Relaxed structures: Pnma PtSi(101) on F-43m YNiBi(110)

3 cells of PtSi(101) on 3 of YNiBi(110), with [10-1] along [1-1-2]; the film is strained by +2.9% and −3.6% in the plane and −0.1% along its normal. The learned potential PET-MAD placed the film on the substrate, for up to three pairs of terminations. DFT then relaxed up to 6 Å on each side of the interface, with the rest of the substrate held and the rest of the film rigid, and the same atoms of each slab alone.

The interface (30 Bi, 30 Ni, 36 Pt, 36 Si and 30 Y atoms), relaxed in r2SCAN+rVV10:
162
Lattice="4.5449 6.4275 0 -9.0898 6.4275 0 0 0 48" pbc="T T F"
Bi -6.817 6.468 7.198
Bi -2.272 6.468 7.198
Bi 2.273 6.468 7.198
Y -2.275 3.206 7.369
Y -6.82 9.633 7.369
Y -2.275 9.633 7.369
Ni -0.003 1.529 7.523
Ni -4.548 7.956 7.523
Ni -0.003 7.956 7.523
Bi -4.548 3.231 9.606
Bi -0.003 3.231 9.606
Ni -6.818 4.821 9.575
Ni -2.273 4.821 9.575
Ni 2.272 4.821 9.575
Y -4.546 6.426 9.586
Y -0.001 6.426 9.586
Y 4.544 6.426 9.586
Bi -4.548 9.659 9.606
Ni 0 1.607 11.883
Y -2.272 3.214 11.883
Y 2.272 3.214 11.883
Bi -6.817 6.428 11.883
Bi -2.273 6.428 11.883
Bi 2.273 6.427 11.883
Ni -4.545 8.034 11.883
Ni 0 8.034 11.883
Y -2.272 9.641 11.883
Y 0 0 14.155
Bi -4.545 3.214 14.155
Bi 0 3.214 14.155
Ni -6.817 4.821 14.155
Ni -2.272 4.821 14.155
Ni 2.272 4.821 14.155
Y -4.545 6.428 14.155
Y 0 6.428 14.155
Bi -4.545 9.641 14.155
Ni 0 1.607 16.428
Y -2.272 3.214 16.428
Y 2.273 3.214 16.428
Bi -6.817 6.428 16.428
Bi -2.273 6.428 16.428
Bi 2.273 6.427 16.428
Ni -4.545 8.034 16.428
Ni 0 8.034 16.428
Y -2.272 9.641 16.428
Y 0 0 18.7
Bi -4.545 3.214 18.7
Bi 0 3.214 18.7
Ni -6.817 4.821 18.7
Ni -2.272 4.821 18.7
Ni 2.272 4.821 18.7
Y -4.545 6.428 18.7
Y 0 6.428 18.7
Bi -4.545 9.641 18.7
Ni 0 1.607 20.973
Y -2.272 3.214 20.973
Y 2.273 3.214 20.973
Bi -6.817 6.428 20.973
Bi -2.273 6.428 20.973
Bi 2.273 6.427 20.973
Ni -4.545 8.034 20.973
Ni 0 8.034 20.973
Y -2.272 9.641 20.973
Bi -4.541 3.218 23.211
Bi 0.014 3.194 23.23
Ni -2.268 4.824 23.22
Y -4.567 6.422 23.225
Ni -2.275 11.239 23.235
Ni 2.281 4.811 23.263
Y 0.013 6.411 23.252
Bi -4.567 9.631 23.252
Y -4.526 12.839 23.263
Y -2.231 3.169 25.45
Ni 0.005 8.047 25.397
Ni 0.034 1.569 25.539
Y 2.211 3.209 25.547
Bi -2.357 6.404 25.482
Ni -4.559 8.016 25.491
Y -2.276 9.632 25.471
Bi -6.761 6.409 25.559
Bi 2.344 6.408 25.577
Bi -4.539 3.354 27.602
Y -0.072 6.553 27.619
Bi -4.548 9.663 27.634
Ni -2.315 4.813 27.745
Bi -0.055 3.275 27.751
Y -8.91 6.417 27.927
Ni -2.276 11.151 27.93
Ni 2.201 4.928 28.031
Y -4.47 6.512 28.052
Si -1.93 5.976 29.726
Pt -2.635 8.289 30.043
Pt -6.368 6.235 30.133
Si 2.821 6.436 30.068
Pt -5.558 10.55 30.136
Si -3.11 10.691 30.076
Pt -0.288 1.914 30.169
Pt -3.323 4.077 30.153
Si -0.208 8.427 30.182
Pt 0.529 6.115 30.257
Si -5.015 8.103 30.77
Si 1.043 3.791 30.887
Si -1.625 3.303 31.619
Si -4.663 5.404 31.595
Si -7.695 7.504 31.628
Si -2.04 9.182 32.194
Si -4.975 11.362 32.289
Si 1.072 7.015 32.386
Pt 0.366 9.336 32.508
Pt -1.079 0.812 32.59
Pt -7.135 5.068 32.582
Pt -3.443 7.288 32.596
Pt -6.342 9.387 32.554
Pt -0.269 5.027 32.677
Pt -1.685 3.209 34.104
Pt -4.66 5.341 34.091
Pt -7.675 7.518 34.099
Pt -0.88 7.498 34.134
Pt 2.179 5.356 34.156
Si -2.255 5.577 34.206
Pt -3.92 9.674 34.155
Si 0.774 3.42 34.261
Si -5.265 7.706 34.253
Si -1.042 0.833 34.981
Si -4.072 2.975 34.981
Si -7.102 5.118 34.981
Si 0.785 6.649 35.701
Si -2.244 8.791 35.701
Si -5.274 10.934 35.701
Si -1.057 4.048 36.436
Si -4.087 6.19 36.436
Si -7.117 8.333 36.436
Pt -2.419 2.101 36.538
Pt -5.449 4.244 36.538
Pt -8.479 6.386 36.538
Pt 1.353 4.248 36.596
Pt -1.677 6.391 36.596
Pt -4.707 8.534 36.596
Pt 0.003 2.319 38.1
Pt -3.027 4.461 38.1
Pt -6.057 6.604 38.1
Pt 0.788 6.657 38.102
Pt -2.241 8.799 38.102
Pt -5.271 10.942 38.102
Si 3.164 6.797 38.392
Si 0.133 8.939 38.392
Si -2.896 11.082 38.392
Si 1.302 4.166 39.08
Si -1.728 6.309 39.08
Si -4.758 8.451 39.08
Si -1.433 3.514 39.892
Si -4.463 5.657 39.892
Si -7.493 7.799 39.892
Pt -0.877 1.107 40.539
Pt -3.907 3.249 40.539
Pt -6.937 5.392 40.539
Pt -0.09 5.412 40.492
Pt -3.12 7.555 40.492
Pt -6.15 9.697 40.492
Si 1.283 7.373 40.67
Si -1.746 9.516 40.67
Si -4.776 11.658 40.67

The strained slab of Pnma PtSi(101) alone (36 Pt and 36 Si atoms), relaxed in r2SCAN+rVV10:
72
Lattice="4.5449 6.4275 0 -9.0898 6.4275 0 0 0 24" pbc="T T F"
Si 2.953 6.274 6.569
Si -0.077 8.417 6.569
Si -3.106 10.56 6.568
Pt 0.597 6.162 6.736
Pt -2.433 8.305 6.736
Pt -5.462 10.447 6.736
Pt -0.213 1.772 6.912
Pt -3.243 3.914 6.912
Pt -6.273 6.057 6.911
Si 1.146 3.683 7.464
Si -1.884 5.826 7.464
Si -4.914 7.968 7.464
Si -1.556 3.086 8.271
Si -4.586 5.228 8.271
Si -7.615 7.371 8.271
Si 1.107 6.841 8.909
Si -1.923 8.984 8.909
Si -4.953 11.126 8.909
Pt -0.241 4.921 9.248
Pt 3.462 6.958 9.246
Pt -3.271 7.064 9.248
Pt 0.432 9.101 9.246
Pt -6.301 9.206 9.248
Pt -2.597 11.243 9.246
Pt -1.624 2.982 10.75
Pt -4.654 5.124 10.75
Pt -7.684 7.267 10.75
Pt 2.168 5.122 10.826
Pt -0.862 7.265 10.826
Pt -3.892 9.407 10.826
Si 0.794 3.185 10.909
Si -2.236 5.328 10.909
Si -5.266 7.47 10.909
Si 3.52 7.023 11.641
Si 0.49 9.165 11.641
Si -2.54 11.308 11.641
Si 0.803 6.411 12.361
Si -2.227 8.554 12.361
Si -5.257 10.696 12.361
Si -1.04 3.811 13.096
Si -4.07 5.953 13.096
Si -7.1 8.095 13.096
Pt -2.402 1.864 13.198
Pt -5.431 4.006 13.198
Pt -8.461 6.149 13.198
Pt 1.371 4.011 13.256
Pt -1.66 6.154 13.256
Pt -4.689 8.296 13.256
Pt 0.02 2.082 14.76
Pt -3.01 4.224 14.76
Pt -6.04 6.367 14.76
Pt 0.806 6.419 14.761
Pt -2.224 8.562 14.761
Pt -5.254 10.704 14.761
Si 3.181 6.559 15.052
Si 0.151 8.702 15.052
Si -2.879 10.844 15.052
Si 1.32 3.929 15.739
Si -1.71 6.071 15.739
Si -4.74 8.214 15.739
Si -1.416 3.277 16.551
Si -4.446 5.42 16.551
Si -7.476 7.562 16.551
Pt -0.859 0.87 17.198
Pt -3.889 3.012 17.198
Pt -6.919 5.155 17.198
Pt -0.073 5.175 17.151
Pt -3.102 7.317 17.151
Pt -6.132 9.46 17.151
Si 1.301 7.136 17.33
Si -1.729 9.278 17.33
Si -4.759 11.421 17.33
